Relaxed point defects in Ta3Rb3W13S32 (P-6m2)

Each is one defect in a periodic cell, named by the atoms that it adds and removes. Nearby atoms may have rearranged, and its site needn't be the most stable one. Unless it was free, the lattice is the bulk crystal's, which may come from another functional.

W in place of one Rb atom (Rb5S64Ta6W27, charge -1, atomic moments summing to 1.6 μB), loosely relaxed in r2SCAN+rVV10:
102
Lattice="6.4044 -11.0928 0 -6.4044 -11.0928 0 0 0 -17.1038" pbc="T T T"
W -0.002 -16.599 -17.083
W -1.604 -13.874 -17.096
W 1.54 -13.889 -17.095
W -3.24 -11.09 -17.086
W 3.222 -11.097 -17.089
W 6.399 -11.093 -17.077
W -4.801 -8.345 -17.061
W -1.639 -8.35 -17.08
W 1.606 -8.331 -17.095
W 4.81 -8.348 -17.084
Ta 3.197 -5.549 -17.095
W 1.574 -2.753 -17.073
Ta -3.209 -5.559 -16.992
W -0.007 -5.513 -17.049
W -1.571 -2.771 -17.046
S 1.611 -12.029 -15.554
S -0.009 -20.354 -15.518
S -1.57 -17.589 -15.535
S -3.212 -14.751 -15.532
S -0.023 -14.788 -15.514
S -4.821 -12.008 -15.519
S -1.646 -12.036 -15.543
S 4.812 -11.999 -15.516
S -3.215 -9.259 -15.509
S 3.199 -9.254 -15.54
S 0.002 -9.246 -15.547
S 1.59 -6.499 -15.526
S 0.006 -3.689 -15.488
S 1.535 -17.593 -15.387
S 3.144 -14.6 -15.31
S -1.442 -6.616 -15.327
W -3.116 -5.509 -14.262
Rb -3.198 -16.636 -12.837
Rb -0.004 -11.11 -12.841
S 1.579 -17.586 -10.15
S 3.208 -14.763 -10.15
S -1.585 -6.483 -10.152
S -0.001 -20.352 -10.129
S -1.566 -17.593 -10.129
S 0 -14.791 -10.123
S -3.209 -14.748 -10.123
S -4.816 -12.012 -10.125
S -1.643 -12.035 -10.124
S 1.643 -12.034 -10.128
S 4.816 -12.011 -10.13
S -3.208 -9.248 -10.123
S 0.001 -9.212 -10.13
S 3.208 -9.249 -10.121
S 1.572 -6.491 -10.131
S 0 -3.692 -10.124
W 0.007 -16.634 -8.576
W -1.592 -13.871 -8.564
W 1.6 -13.874 -8.576
W -3.228 -11.087 -8.567
Ta 0.001 -11.093 -8.568
W 3.229 -11.089 -8.57
W -4.812 -8.336 -8.578
W -1.614 -8.319 -8.576
W 1.615 -8.326 -8.568
W 4.813 -8.344 -8.569
Ta -3.201 -5.547 -8.583
W -0.007 -5.536 -8.577
Ta 3.201 -5.548 -8.568
W -1.591 -2.757 -8.579
W 1.583 -2.753 -8.566
W 0 0 -8.571
S 0.003 -20.351 -7.016
S -1.564 -17.592 -7.011
S 1.572 -17.59 -7.013
S -3.21 -14.751 -7.006
S 0.006 -14.795 -7.019
S 3.21 -14.754 -7.015
S -4.819 -12.01 -7.011
S -1.641 -12.032 -7.006
S 1.643 -12.037 -7.012
S 4.816 -12.015 -7.016
S -3.209 -9.243 -7.022
S -0.003 -9.211 -7.01
S 3.21 -9.249 -7.016
S -1.577 -6.486 -7.011
S 1.569 -6.487 -7.008
S -0.007 -3.694 -7.023
Rb 0.004 -11.097 -4.266
Rb 3.206 -5.564 -4.26
Rb 3.202 -16.636 -4.249
S -0.019 -14.794 -1.555
S -1.665 -12.038 -1.561
S 1.648 -12.046 -1.56
S -0.011 -9.203 -1.56
S 0.002 -20.349 -1.526
S -1.564 -17.598 -1.542
S 1.591 -17.578 -1.492
S 3.21 -14.789 -1.468
S -3.229 -14.749 -1.546
S -4.831 -12.014 -1.534
S 4.814 -12.036 -1.522
S 3.209 -9.254 -1.538
S -3.224 -9.248 -1.531
S -1.602 -6.469 -1.48
S 1.548 -6.481 -1.538
S -0.015 -3.696 -1.507
Ta -0.013 -11.1 -0.017

W in place of one Rb atom (Rb5S64Ta6W27, charge -3, atomic moments summing to 2.9 μB), loosely relaxed in r2SCAN+rVV10:
102
Lattice="6.4044 -11.0928 0 -6.4044 -11.0928 0 0 0 -17.1038" pbc="T T T"
W 0.007 -16.583 -17.091
W -1.592 -13.875 -17.084
W 1.554 -13.91 -17.079
W -3.237 -11.082 -17.076
Ta -0.008 -11.095 -17.087
W 3.226 -11.092 -17.083
W 6.4 -11.093 -17.082
W -4.816 -8.35 -17.06
W -1.631 -8.333 -17.059
W 1.603 -8.328 -17.09
W 4.812 -8.348 -17.086
W -0.019 -5.493 -17.096
Ta 3.195 -5.546 -17.1
W -1.572 -2.784 -17.084
W 1.572 -2.754 -17.084
Ta 3.192 -16.633 -17.024
S -0.016 -20.362 -15.514
S -1.566 -17.582 -15.542
S -3.216 -14.751 -15.534
S -0.009 -14.796 -15.487
S -4.825 -12.014 -15.521
S -1.649 -12.038 -15.524
S 1.632 -12.048 -15.536
S 4.812 -12.025 -15.531
S -3.218 -9.242 -15.501
S 0.001 -9.222 -15.518
S 3.2 -9.247 -15.538
S 1.558 -6.479 -15.541
S -0.012 -3.698 -15.504
S 1.545 -17.614 -15.367
S -1.57 -6.518 -15.367
S 3.19 -14.733 -15.318
W 3.187 -16.657 -14.095
Rb -3.197 -16.637 -12.875
Rb 0.004 -11.128 -12.867
S 1.586 -17.583 -10.166
S 3.211 -14.764 -10.161
S -1.585 -6.482 -10.166
S 0.002 -20.351 -10.134
S -1.564 -17.592 -10.133
S 0.006 -14.791 -10.131
S -3.205 -14.746 -10.128
S -4.813 -12.011 -10.13
S -1.64 -12.034 -10.129
S 1.645 -12.034 -10.13
S 4.819 -12.011 -10.133
S -3.204 -9.246 -10.131
S 0.005 -9.214 -10.134
S 3.211 -9.249 -10.123
S 1.576 -6.489 -10.134
S 0 -3.693 -10.128
Ta -3.199 -16.635 -8.57
W 0.019 -16.637 -8.581
W -1.589 -13.87 -8.565
W 1.607 -13.878 -8.578
W -6.398 -11.093 -8.573
W -3.227 -11.089 -8.567
Ta 0.001 -11.094 -8.569
W 3.232 -11.089 -8.57
W -4.808 -8.328 -8.582
W -1.609 -8.312 -8.58
W 1.616 -8.326 -8.569
W 4.816 -8.343 -8.572
Ta -3.198 -5.548 -8.592
W -0.011 -5.542 -8.58
W -1.594 -2.761 -8.58
W 1.588 -2.75 -8.568
S 0.009 -20.349 -7.02
S -1.559 -17.588 -7.014
S 1.579 -17.588 -7.013
S 0.011 -14.797 -7.02
S 3.212 -14.759 -7.014
S -3.207 -14.75 -7.006
S -4.816 -12.009 -7.01
S -1.637 -12.031 -7.004
S 1.644 -12.039 -7.012
S 4.821 -12.017 -7.018
S -3.205 -9.239 -7.026
S -0.001 -9.212 -7.01
S 3.213 -9.249 -7.017
S -1.579 -6.484 -7.01
S 1.573 -6.484 -7.01
S -0.004 -3.696 -7.027
Rb -3.194 -16.65 -4.226
Rb 3.192 -16.643 -4.212
Rb 0.014 -11.102 -4.222
S -0.014 -14.782 -1.56
S -0.002 -3.682 -1.551
S -0.004 -20.351 -1.532
S -1.562 -17.595 -1.544
S 1.579 -17.586 -1.497
S 3.198 -14.771 -1.5
S -3.216 -14.743 -1.544
S -4.823 -12.006 -1.533
S -1.652 -12.03 -1.538
S 1.643 -12.046 -1.534
S 4.809 -12.019 -1.529
S 3.203 -9.252 -1.534
S -3.217 -9.241 -1.521
S -0.012 -9.208 -1.54
S -1.604 -6.482 -1.5
S 1.558 -6.49 -1.55

W in place of one Rb atom (Rb5S64Ta6W27, charge -2, atomic moments summing to 0.7 μB), loosely relaxed in r2SCAN+rVV10:
102
Lattice="6.4044 -11.0928 0 -6.4044 -11.0928 0 0 0 -17.1038" pbc="T T T"
W 0.003 -16.585 -17.08
W -1.596 -13.874 -17.088
W 1.541 -13.906 -17.08
W -3.236 -11.083 -17.084
W 3.228 -11.099 -17.095
W -4.779 -8.343 -17.079
W -1.649 -8.338 -17.076
W 1.607 -8.329 -17.099
W 4.814 -8.35 -17.094
W -0.002 -5.491 -17.089
W -1.548 -2.784 -17.093
W 1.579 -2.753 -17.087
W -0.002 -0.005 -17.099
Ta 3.172 -16.661 -16.974
S 0.003 -20.362 -15.541
S -1.58 -17.588 -15.548
S -3.214 -14.753 -15.538
S -0.015 -14.79 -15.493
S -4.824 -12.01 -15.531
S -1.646 -12.033 -15.534
S 1.627 -12.039 -15.545
S 4.82 -12.022 -15.542
S 3.204 -9.254 -15.546
S -3.21 -9.246 -15.5
S -0.005 -9.222 -15.539
S 1.572 -6.486 -15.544
S 0 -3.694 -15.508
S 1.462 -17.631 -15.3
S 3.191 -14.657 -15.284
S -1.5 -6.53 -15.315
W 3.167 -16.645 -14.237
Rb -3.179 -16.641 -12.876
Rb 0.002 -11.11 -12.874
S 1.579 -17.586 -10.152
S 3.208 -14.763 -10.151
S -1.584 -6.482 -10.153
S 0 -20.352 -10.127
S -1.566 -17.594 -10.128
S 0.001 -14.793 -10.124
S -3.207 -14.749 -10.123
S -4.815 -12.012 -10.122
S -1.641 -12.034 -10.125
S 1.643 -12.033 -10.128
S 4.816 -12.012 -10.127
S -3.209 -9.248 -10.122
S 0.002 -9.213 -10.129
S 3.209 -9.249 -10.119
S 1.574 -6.489 -10.131
S -0.001 -3.691 -10.121
W 1.593 -19.424 -8.574
W 0.011 -16.637 -8.575
W -1.591 -13.87 -8.563
W 1.6 -13.875 -8.576
W -3.227 -11.088 -8.564
Ta 0.001 -11.093 -8.567
W 3.229 -11.089 -8.568
W -1.613 -8.318 -8.575
W 1.615 -8.325 -8.567
W 4.813 -8.344 -8.567
Ta -3.203 -5.548 -8.583
W -0.006 -5.535 -8.575
Ta 3.203 -5.547 -8.566
W -1.592 -2.758 -8.575
W 1.585 -2.754 -8.565
W 0.001 0 -8.568
S 0.004 -20.35 -7.014
S -1.563 -17.59 -7.009
S 1.574 -17.588 -7.008
S -3.208 -14.752 -7.004
S 0.007 -14.797 -7.018
S 3.208 -14.756 -7.013
S -4.817 -12.01 -7.009
S -1.639 -12.031 -7.003
S 1.642 -12.038 -7.01
S 4.817 -12.015 -7.013
S -3.209 -9.241 -7.021
S -0.003 -9.212 -7.008
S 3.209 -9.249 -7.014
S -1.578 -6.485 -7.01
S 1.571 -6.486 -7.006
S -0.006 -3.693 -7.021
Rb -3.19 -16.658 -4.226
Rb 3.203 -16.634 -4.21
Rb 0.014 -11.093 -4.224
S -3.214 -14.743 -1.553
S -0.012 -9.202 -1.551
S 1.557 -6.494 -1.556
S 0.006 -20.344 -1.538
S -1.556 -17.599 -1.547
S 1.587 -17.57 -1.492
S -0.014 -14.79 -1.549
S 3.201 -14.801 -1.466
S 1.647 -12.054 -1.546
S -4.818 -12.009 -1.545
S -1.653 -12.033 -1.548
S 4.809 -12.025 -1.545
S 3.207 -9.255 -1.543
S -3.215 -9.249 -1.538
S -1.616 -6.463 -1.479
S 0.006 -3.688 -1.548
Ta -0.006 -11.094 0.001
Ta 3.196 -5.548 -0.005

W in place of one S atom (Rb6S63Ta6W27, charge -2), loosely relaxed in r2SCAN+rVV10:
102
Lattice="6.4044 -11.0928 0 -6.4044 -11.0928 0 0 0 -17.1038" pbc="T T T"
W -1.588 -19.391 -17.068
W 1.592 -19.391 -17.069
W -3.241 -11.094 -17.089
W 3.245 -11.094 -17.089
W -1.613 -8.353 -17.07
W 1.618 -8.353 -17.069
W 0.002 -16.513 -17.042
Ta 0.001 -11.115 -17.014
W 0.002 -14.04 -15.746
S -3.311 -14.761 -15.564
S 3.317 -14.761 -15.564
S -4.845 -12.028 -15.566
S 4.849 -12.027 -15.565
S -1.565 -6.491 -15.551
S 0.002 -3.705 -15.589
S 0.002 -20.326 -15.527
S -1.569 -17.495 -15.517
S 1.573 -17.495 -15.518
S -3.225 -9.249 -15.516
S 0.002 -9.217 -15.491
S 3.229 -9.25 -15.516
S 1.569 -6.491 -15.55
S -1.667 -12.08 -15.431
S 1.669 -12.084 -15.433
Rb -3.185 -5.521 -12.881
Rb 3.185 -5.517 -12.88
Rb 0.008 -11.129 -12.845
S -0.002 -20.371 -10.122
S -1.569 -17.602 -10.129
S 1.565 -17.603 -10.129
S -3.208 -14.762 -10.118
S -0.002 -14.792 -10.143
S 3.204 -14.762 -10.118
S -4.818 -12.024 -10.115
S -1.645 -12.049 -10.117
S 1.64 -12.05 -10.117
S 4.814 -12.024 -10.116
S -3.208 -9.262 -10.119
S 3.204 -9.262 -10.116
S -0.003 -9.229 -10.118
S -1.575 -6.502 -10.124
S 1.571 -6.501 -10.125
S -0.002 -3.7 -10.106
W -0.002 -16.613 -8.57
W -1.58 -13.896 -8.558
W 1.577 -13.895 -8.559
W -3.233 -11.093 -8.557
Ta -0.002 -11.109 -8.558
W 3.229 -11.097 -8.557
W -4.813 -8.363 -8.566
W 4.812 -8.361 -8.566
W -1.617 -8.34 -8.56
W 1.612 -8.339 -8.56
Ta -3.205 -5.561 -8.564
Ta 3.201 -5.561 -8.563
W -0.001 -5.546 -8.56
W -1.591 -2.763 -8.556
W 1.589 -2.764 -8.555
W -0.002 -0.014 -8.559
S -0.002 -20.365 -7.007
S -1.562 -17.604 -7.012
S 1.558 -17.604 -7.012
S -3.206 -14.77 -6.996
S -0.001 -14.802 -6.985
S 3.203 -14.77 -6.997
S -1.645 -12.051 -6.999
S 1.64 -12.05 -6.999
S -4.819 -12.022 -6.999
S 4.815 -12.022 -6.998
S -3.212 -9.256 -7.003
S 3.208 -9.257 -7.006
S -0.002 -9.23 -6.997
S -1.577 -6.501 -6.999
S 1.572 -6.501 -6.998
S -0.002 -3.702 -7.008
Rb 0.001 -11.164 -4.224
Rb -3.257 -5.7 -4.241
Rb 3.257 -5.703 -4.24
S -3.345 -14.818 -1.724
S 3.35 -14.817 -1.726
S -4.826 -11.969 -1.575
S -1.647 -11.973 -1.554
S 1.651 -11.975 -1.552
S 4.828 -11.968 -1.575
S -1.563 -6.549 -1.565
S 1.568 -6.549 -1.565
S 0.002 -3.725 -1.61
S 0.002 -20.295 -1.521
S -1.532 -17.545 -1.523
S 1.537 -17.545 -1.523
S 0.001 -14.705 -1.519
S 0.002 -9.266 -1.505
S -3.231 -9.24 -1.516
S 3.235 -9.241 -1.515
W -1.852 -13.871 -0.094
W 1.856 -13.875 -0.093
W -1.537 -2.766 -0.058
W 1.542 -2.768 -0.058
W 0.002 -22.16 -0.003
W 0.003 -5.555 -0.026
Ta -3.171 -5.525 -0.028
Ta 3.176 -5.526 -0.028

W in place of one S atom (Rb6S63Ta6W27, charge -4, atomic moments summing to 1.4 μB), relaxed in r2SCAN+rVV10:
102
Lattice="6.4044 -11.0928 0 -6.4044 -11.0928 0 0 0 -17.1038" pbc="T T T"
W -1.589 -19.395 -17.074
W 1.589 -19.395 -17.074
W -3.232 -11.084 -17.092
W 3.231 -11.085 -17.091
W -1.612 -8.346 -17.076
W 1.612 -8.346 -17.075
W 0 -16.505 -17.037
Ta -0.001 -11.086 -17.041
W 0 -14.036 -15.701
S -3.317 -14.769 -15.561
S 3.318 -14.769 -15.561
S -4.843 -12.042 -15.577
S 4.841 -12.042 -15.576
S 0 -3.714 -15.585
S 0 -20.335 -15.534
S -1.567 -17.5 -15.521
S 1.567 -17.5 -15.522
S -1.65 -12.073 -15.473
S 1.647 -12.074 -15.473
S -3.225 -9.243 -15.52
S 0 -9.209 -15.495
S 3.224 -9.244 -15.52
S -1.571 -6.488 -15.547
S 1.571 -6.488 -15.546
Rb -3.098 -16.568 -12.816
Rb 3.097 -16.577 -12.816
Rb -0.009 -11.205 -12.777
S 0.009 -14.775 -10.301
S 0 -20.381 -10.118
S -1.531 -17.6 -10.101
S 1.531 -17.603 -10.098
S 3.189 -14.752 -10.099
S -3.187 -14.747 -10.098
S -1.653 -12.074 -10.088
S 1.648 -12.069 -10.093
S -4.818 -12.025 -10.113
S 4.816 -12.026 -10.114
S -3.196 -9.257 -10.139
S 3.2 -9.259 -10.13
S 0 -9.235 -10.114
S -1.583 -6.497 -10.124
S 1.586 -6.496 -10.125
S 0 -3.703 -10.107
Ta -3.187 -16.652 -8.559
Ta 3.19 -16.656 -8.559
W -0.001 -16.44 -8.56
W -1.452 -13.972 -8.551
W 1.469 -13.96 -8.551
W -3.256 -11.067 -8.553
Ta -0.002 -11.113 -8.552
W 3.251 -11.078 -8.554
W -4.801 -8.407 -8.562
W 4.81 -8.4 -8.562
W -1.618 -8.34 -8.559
W 1.618 -8.338 -8.559
W 0.002 -5.548 -8.561
W -1.577 -2.754 -8.551
W 1.576 -2.751 -8.551
W 0 -0.019 -8.555
S 0 -20.376 -7.002
S -1.528 -17.604 -7.025
S 1.527 -17.606 -7.028
S -3.187 -14.757 -7.002
S 3.19 -14.762 -7.002
S -1.653 -12.072 -7.013
S 1.648 -12.068 -7.009
S -4.819 -12.023 -6.993
S 4.818 -12.024 -6.992
S -3.198 -9.25 -6.977
S 3.202 -9.252 -6.986
S 0 -9.232 -6.997
S -1.58 -6.498 -6.999
S 1.583 -6.497 -6.999
S 0 -3.709 -7.002
S 0.009 -14.783 -6.805
Rb -3.103 -16.761 -4.311
Rb 3.1 -16.769 -4.31
Rb -0.006 -11.223 -4.297
S -3.345 -14.831 -1.73
S 3.346 -14.831 -1.732
S -4.823 -11.981 -1.573
S -1.653 -11.963 -1.564
S 1.651 -11.964 -1.563
S 4.821 -11.98 -1.573
S -1.57 -6.544 -1.571
S 1.57 -6.544 -1.572
S 0 -3.739 -1.625
S 0 -20.305 -1.524
S -1.529 -17.542 -1.524
S 1.529 -17.542 -1.524
S 0 -14.676 -1.476
S -3.233 -9.234 -1.523
S 0 -9.245 -1.526
S 3.233 -9.235 -1.522
W -1.882 -13.86 -0.101
W 1.883 -13.862 -0.102
W -1.538 -2.799 -0.065
W 1.538 -2.799 -0.064
W -0.001 -22.171 -0.007
W 0 -5.553 -0.028
Ta -3.175 -5.528 -0.029
Ta 3.176 -5.53 -0.028

W in place of one S atom (Rb6S63Ta6W27, charge -1, atomic moments summing to 0.7 μB), relaxed in r2SCAN+rVV10:
102
Lattice="6.4044 -11.0928 0 -6.4044 -11.0928 0 0 0 -17.1038" pbc="T T T"
W -1.587 -19.388 -17.068
W 1.591 -19.388 -17.068
W -3.246 -11.088 -17.088
W 3.251 -11.088 -17.087
W -1.613 -8.351 -17.074
W 1.617 -8.351 -17.073
W 0.002 -16.512 -17.043
Ta 0.001 -11.101 -17.035
W 0.002 -14.054 -15.709
S -3.312 -14.764 -15.563
S 3.318 -14.763 -15.562
S -4.847 -12.029 -15.564
S 4.85 -12.028 -15.563
S -1.563 -6.492 -15.552
S 1.567 -6.492 -15.551
S 0.002 -3.706 -15.587
S 0.002 -20.323 -15.525
S -1.571 -17.492 -15.517
S 1.575 -17.492 -15.517
S -1.667 -12.082 -15.47
S 1.669 -12.084 -15.471
S -3.225 -9.244 -15.518
S 0.002 -9.217 -15.497
S 3.229 -9.244 -15.518
Rb -3.161 -5.537 -12.875
Rb 3.162 -5.536 -12.874
Rb 0.002 -11.103 -12.84
S -0.002 -20.37 -10.122
S -1.572 -17.605 -10.128
S 1.568 -17.606 -10.128
S -3.211 -14.762 -10.117
S -0.002 -14.801 -10.115
S 3.208 -14.763 -10.117
S -4.818 -12.027 -10.115
S -1.644 -12.048 -10.116
S 1.64 -12.048 -10.116
S 4.814 -12.027 -10.115
S -3.208 -9.265 -10.113
S 3.205 -9.265 -10.113
S -0.002 -9.229 -10.117
S -1.573 -6.504 -10.122
S 1.57 -6.504 -10.122
S -0.002 -3.703 -10.109
W -0.001 -16.644 -8.568
W -1.596 -13.885 -8.557
W 1.593 -13.885 -8.557
W -3.23 -11.103 -8.558
Ta -0.002 -11.108 -8.556
W 3.227 -11.103 -8.558
W -4.814 -8.357 -8.566
W 4.811 -8.358 -8.566
W -1.615 -8.341 -8.559
W 1.612 -8.341 -8.559
Ta -3.203 -5.562 -8.562
Ta 3.2 -5.562 -8.562
W -0.001 -5.546 -8.559
W -1.587 -2.768 -8.556
W 1.584 -2.768 -8.556
W -0.001 -0.015 -8.56
S -0.002 -20.365 -7.007
S -1.566 -17.607 -7.009
S 1.562 -17.607 -7.009
S -3.21 -14.77 -6.995
S -0.002 -14.809 -7.008
S 3.207 -14.77 -6.995
S -4.819 -12.025 -7
S -1.644 -12.048 -6.997
S 1.641 -12.048 -6.998
S 4.816 -12.025 -7
S -3.213 -9.261 -7.008
S 3.209 -9.261 -7.008
S -0.002 -9.229 -6.995
S -1.575 -6.503 -6.999
S 1.571 -6.503 -6.999
S -0.002 -3.706 -7.005
Rb 0.002 -11.146 -4.231
Rb -3.242 -5.706 -4.245
Rb 3.243 -5.706 -4.245
S -3.346 -14.817 -1.72
S 3.351 -14.816 -1.721
S -4.827 -11.969 -1.572
S -1.653 -11.969 -1.556
S 1.657 -11.971 -1.554
S 4.83 -11.969 -1.572
S -1.563 -6.546 -1.566
S 1.567 -6.546 -1.567
S 0.002 -3.725 -1.61
S 0.002 -20.293 -1.52
S -1.531 -17.541 -1.521
S 1.535 -17.541 -1.52
S 0.001 -14.695 -1.495
S 0.002 -9.255 -1.515
S -3.234 -9.236 -1.517
S 3.238 -9.236 -1.516
W -1.86 -13.869 -0.095
W 1.865 -13.872 -0.095
W -1.537 -2.768 -0.056
W 1.541 -2.769 -0.056
W 0.002 -22.158 -0.001
W 0.002 -5.555 -0.027
Ta -3.168 -5.526 -0.027
Ta 3.173 -5.527 -0.027

S in place of one Rb atom (Rb5S65Ta6W26, charge -3), loosely relaxed in r2SCAN+rVV10:
102
Lattice="6.4044 -11.0928 0 -6.4044 -11.0928 0 0 0 -17.1038" pbc="T T T"
S -0.045 -20.297 -15.565
S -1.606 -17.543 -15.574
S 1.539 -17.539 -15.562
S -3.253 -14.706 -15.557
S -0.038 -14.739 -15.6
S -4.852 -11.955 -15.574
S -1.677 -11.976 -15.572
S 1.611 -11.974 -15.594
S 4.782 -11.973 -15.574
S -3.251 -9.196 -15.579
S -0.04 -9.184 -15.563
S 3.167 -9.202 -15.584
S -1.634 -6.436 -15.552
S 1.518 -6.445 -15.571
S -0.063 -3.627 -15.576
S 3.12 -14.731 -15.47
S 2.894 -14.732 -13.329
Rb 0.247 -12.88 -12.868
Rb 3.127 -5.615 -12.868
S 0.045 -20.378 -10.088
S -1.525 -17.618 -10.097
S 1.625 -17.613 -10.108
S -3.159 -14.775 -10.097
S 0.062 -14.824 -10.084
S 3.246 -14.788 -10.114
S -1.591 -12.053 -10.092
S -4.769 -12.031 -10.087
S 1.697 -12.048 -10.078
S 4.862 -12.039 -10.088
S -3.16 -9.271 -10.084
S 0.046 -9.254 -10.101
S 3.256 -9.276 -10.078
S -1.539 -6.509 -10.11
S 1.612 -6.519 -10.091
S 0.037 -3.712 -10.084
W -1.546 -19.459 -8.528
Ta -3.158 -16.665 -8.534
W 0.052 -16.66 -8.535
W -4.771 -13.868 -8.533
W -1.538 -13.899 -8.531
W 1.66 -13.903 -8.53
W -6.355 -11.117 -8.529
W -3.18 -11.11 -8.53
Ta 0.046 -11.121 -8.526
W 3.281 -11.113 -8.522
W -4.765 -8.364 -8.535
W 1.656 -8.357 -8.531
W -1.563 -8.347 -8.538
Ta -3.157 -5.565 -8.541
W 0.036 -5.56 -8.536
W -1.567 -2.791 -8.533
S 0.048 -20.377 -6.973
S -1.523 -17.613 -6.97
S 1.614 -17.617 -6.974
S -3.161 -14.774 -6.976
S 0.058 -14.821 -6.973
S 3.249 -14.782 -6.956
S -1.597 -12.063 -6.968
S 1.692 -12.062 -6.962
S -4.768 -12.034 -6.974
S 4.867 -12.045 -6.97
S -3.159 -9.269 -6.981
S 3.256 -9.271 -6.973
S 0.044 -9.239 -6.969
S -1.531 -6.512 -6.972
S 1.614 -6.513 -6.974
S 0.039 -3.713 -6.985
Rb -3.214 -5.58 -4.26
Rb 3.196 -5.537 -4.251
Rb 0.022 -11.116 -4.248
S 3.151 -14.713 -1.669
S -0.045 -20.3 -1.594
S -1.607 -17.541 -1.584
S 1.533 -17.54 -1.583
S -3.262 -14.707 -1.594
S -0.029 -14.732 -1.577
S -4.855 -11.958 -1.582
S -1.689 -11.985 -1.597
S 1.617 -11.998 -1.588
S 4.787 -11.997 -1.568
S -3.248 -9.192 -1.579
S -0.044 -9.165 -1.593
S 3.168 -9.201 -1.587
S -1.621 -6.437 -1.576
S 1.516 -6.434 -1.583
S -0.073 -3.621 -1.555
W -0.023 -22.12 -0.028
W 1.545 -19.388 -0.026
W -0.034 -16.588 -0.029
Ta 3.157 -16.543 -0.018
W 1.624 -13.854 -0.026
W 4.673 -13.851 -0.009
W -1.658 -13.818 -0.034
W -3.266 -11.034 -0.03
Ta -0.047 -11.047 -0.037
W 3.201 -11.039 -0.036
W -1.652 -8.279 -0.019
W 1.567 -8.283 -0.029
W 4.769 -8.296 -0.031
W -0.058 -5.481 -0.017
Ta 3.154 -5.497 -0.025
W 1.555 -2.695 -0.023

S in place of one W atom (Rb6S65Ta6W25, charge -2), loosely relaxed in r2SCAN+rVV10:
102
Lattice="6.4044 -11.0928 0 -6.4044 -11.0928 0 0 0 -17.1038" pbc="T T T"
S -1.651 -12.052 -15.553
S 1.624 -12.035 -15.561
S -1.588 -6.505 -15.556
S 0.028 -20.382 -15.539
S -1.571 -17.612 -15.549
S 1.558 -17.6 -15.547
S 0.006 -14.798 -15.55
S -3.205 -14.74 -15.533
S 3.215 -14.749 -15.549
S 4.857 -12.052 -15.51
S -4.815 -12.028 -15.542
S -3.224 -9.268 -15.549
S 3.264 -9.345 -15.55
S -0.072 -9.235 -15.521
S 1.525 -6.437 -15.51
S 0.004 -3.685 -15.531
Rb -0.03 -11.034 -12.94
Rb 3.186 -5.58 -12.904
Rb -3.192 -5.547 -12.916
S -0.009 -20.349 -10.109
S -1.577 -17.587 -10.113
S 1.561 -17.587 -10.115
S -0.009 -14.786 -10.107
S -3.217 -14.748 -10.114
S 3.199 -14.747 -10.113
S -4.825 -12.007 -10.111
S -1.648 -12.029 -10.115
S 1.629 -12.028 -10.115
S 4.806 -12.007 -10.11
S -3.217 -9.244 -10.106
S -0.009 -9.211 -10.113
S 3.199 -9.244 -10.105
S -1.584 -6.483 -10.116
S 1.565 -6.484 -10.115
S -0.009 -3.686 -10.105
W 1.584 -19.432 -8.552
W -0.007 -16.625 -8.553
Ta 3.194 -16.635 -8.553
W -1.603 -13.866 -8.553
W 1.585 -13.864 -8.553
W 4.809 -13.842 -8.553
W -3.235 -11.084 -8.553
Ta -0.009 -11.089 -8.553
W 3.217 -11.085 -8.552
W 6.395 -11.089 -8.553
W -1.622 -8.322 -8.553
W 1.604 -8.322 -8.552
W 4.804 -8.339 -8.552
W -0.009 -5.528 -8.553
Ta 3.193 -5.543 -8.552
W 1.578 -2.75 -8.553
S -0.009 -20.349 -6.996
S -1.577 -17.587 -6.991
S 1.561 -17.587 -6.99
S -0.009 -14.786 -6.998
S -3.217 -14.748 -6.992
S 3.199 -14.747 -6.992
S -4.825 -12.007 -6.995
S -1.649 -12.029 -6.991
S 1.629 -12.028 -6.99
S 4.806 -12.007 -6.995
S -3.217 -9.245 -7
S -0.009 -9.211 -6.992
S 3.199 -9.245 -7
S -1.584 -6.483 -6.99
S 1.565 -6.484 -6.99
S -0.009 -3.686 -7.001
Rb -0.03 -11.034 -4.166
Rb 3.185 -5.576 -4.201
Rb -3.189 -5.548 -4.19
S 0.026 -20.381 -1.568
S -1.572 -17.611 -1.556
S 1.558 -17.6 -1.56
S 0.005 -14.798 -1.556
S -3.205 -14.742 -1.571
S 3.214 -14.75 -1.558
S -1.651 -12.053 -1.553
S 4.857 -12.051 -1.598
S -4.814 -12.029 -1.565
S -3.224 -9.268 -1.558
S 3.259 -9.343 -1.552
S -0.07 -9.235 -1.584
S 1.526 -6.445 -1.59
S 0.005 -3.686 -1.575
S 1.624 -12.035 -1.546
S -1.588 -6.504 -1.55
W -1.541 -19.493 0
W -0.004 -16.636 -0.001
Ta 3.197 -16.645 -0.001
W -1.598 -13.884 -0.001
W 1.598 -13.872 -0.001
W 3.305 -11.196 -0.001
W -3.24 -11.106 -0.002
Ta -0.021 -11.071 -0.001
W -4.813 -8.364 -0.002
W -1.645 -8.343 -0.001
S 2.283 -7.962 -0.009
W -0.034 -5.48 0
Ta 3.176 -5.504 0.001
W -1.553 -2.753 -0.002
W 1.584 -2.765 -0.001
W 0.005 -0.03 -0.002
